Relaxed point defects in MnSn3O8 (Cmmm)

Each is one defect in a periodic cell, named by the atoms that it adds and removes. Nearby atoms may have rearranged, and its site needn't be the most stable one. Unless it was free, the lattice is the bulk crystal's, which may come from another functional.

One O vacancy (Mn12O95Sn36), relaxed in r2SCAN+rVV10:
143
Lattice="6.5884 6.5752 0.0009 -3.292 9.8607 0.0007 0.0009 0.0016 18.7477" pbc="T T T"
Mn 3.256 3.305 0.001
O -2.039 6.552 -0.001
Mn -0.016 6.563 0
O 1.966 6.585 0.003
Mn 6.25 6.57 0
Mn 3.255 9.859 0.002
O 5.311 9.857 0.003
O 1.99 13.152 0.002
O 0.021 1.291 1.304
O -0.041 7.894 1.327
O -0.04 11.834 1.317
O 3.278 15.132 1.319
Mn -0.005 3.304 1.375
O 3.267 4.631 1.366
O -0.006 5.243 1.361
Mn 3.223 6.588 1.424
O 3.28 8.538 1.361
Mn 0.113 9.868 1.428
O 3.29 11.18 1.357
Mn 3.273 13.133 1.372
O 1.232 3.269 2.842
O -2.079 6.591 2.832
O 4.525 6.585 2.83
O 5.366 9.848 2.839
O -1.211 9.861 2.848
O 2.044 13.133 2.845
Sn 3.284 3.278 2.906
Sn -0.031 6.59 2.91
O 2.034 6.596 2.866
Sn -3.262 9.863 2.904
Sn 3.33 9.862 2.939
O 1.331 9.863 2.988
O 0.001 1.268 4.515
Sn 0.007 3.287 4.497
O 3.293 4.562 4.51
O -0.006 5.304 4.509
Sn 3.314 6.575 4.504
O -0.019 7.842 4.525
O 3.365 8.582 4.545
Sn 0.013 9.864 4.513
O 3.369 11.142 4.542
O -0.012 11.885 4.526
Sn 3.289 13.15 4.495
O 3.287 15.167 4.51
O 1.282 3.295 6.124
Sn 3.298 3.294 6.139
O -2.016 6.592 6.126
Sn 0.003 6.571 6.139
O 2.025 6.577 6.123
O 4.58 6.555 6.136
Sn -3.284 9.859 6.14
O -1.268 9.861 6.133
O 1.292 9.863 6.14
Sn 3.311 9.864 6.15
O 5.33 9.86 6.134
O 2.022 13.148 6.126
O 0.01 1.274 7.754
Sn 0.012 3.287 7.752
O 3.296 4.563 7.757
O 0.007 5.301 7.756
Sn 3.298 6.574 7.752
O 0.011 7.849 7.755
O 3.309 8.586 7.76
Sn 0.011 9.862 7.754
O 3.31 11.139 7.761
O 0.007 11.876 7.755
Sn 3.304 13.151 7.75
O 3.302 15.163 7.758
O 1.286 3.287 9.374
O -2.01 6.578 9.374
Sn 0.006 6.578 9.375
O 2.023 6.576 9.375
O 4.577 6.572 9.375
Sn -3.286 9.862 9.375
O -1.267 9.861 9.375
O 1.289 9.864 9.375
Sn 3.306 9.863 9.375
O 5.323 9.862 9.375
Sn 0.011 13.146 9.375
O 2.027 13.15 9.375
O 0.009 1.274 10.993
Sn 0.011 3.288 10.997
O 3.295 4.562 10.991
O 0.008 5.301 10.993
Sn 3.298 6.574 10.998
O 0.01 7.849 10.994
O 3.309 8.586 10.99
Sn 0.011 9.862 10.996
O 3.308 11.139 10.99
O 0.007 11.876 10.995
Sn 3.303 13.151 11
O 3.302 15.163 10.993
O 1.281 3.293 12.625
Sn 3.297 3.294 12.609
O -2.015 6.591 12.622
Sn 0.004 6.571 12.61
O 2.025 6.578 12.627
O 4.579 6.553 12.614
Sn -3.285 9.859 12.609
O -1.269 9.862 12.617
O 1.291 9.861 12.61
Sn 3.309 9.863 12.601
O 5.329 9.862 12.615
O 2.022 13.15 12.624
O -0.004 1.268 14.233
O 3.288 4.561 14.239
O -0.002 5.304 14.238
Sn 3.313 6.575 14.247
O -0.02 7.841 14.226
O 3.365 8.582 14.205
Sn 0.012 9.863 14.239
O 3.361 11.142 14.208
O -0.01 11.884 14.224
O 3.288 15.167 14.239
Sn 0.004 3.287 14.252
Sn 3.289 13.15 14.255
Sn 3.28 3.276 15.842
Sn -0.034 6.586 15.84
Sn -3.268 9.862 15.844
O 1.326 9.864 15.767
Sn 3.325 9.861 15.812
O 1.229 3.264 15.908
O -2.081 6.586 15.915
O 2.033 6.599 15.884
O 4.522 6.575 15.92
O -1.216 9.862 15.9
O 5.361 9.858 15.909
O 2.043 13.145 15.907
Mn 3.217 6.577 17.33
Mn 0.102 9.86 17.325
O -0.01 1.297 17.434
Mn -0.009 3.295 17.374
O 3.255 4.629 17.385
O -0.009 5.244 17.386
O -0.049 7.892 17.426
O 3.28 8.543 17.388
O 3.282 11.184 17.395
O -0.038 11.832 17.427
Mn 3.267 13.122 17.376
O 3.299 15.139 17.442
O 1.273 3.307 18.745
O 4.466 6.577 18.74
O 1.318 9.861 18.746
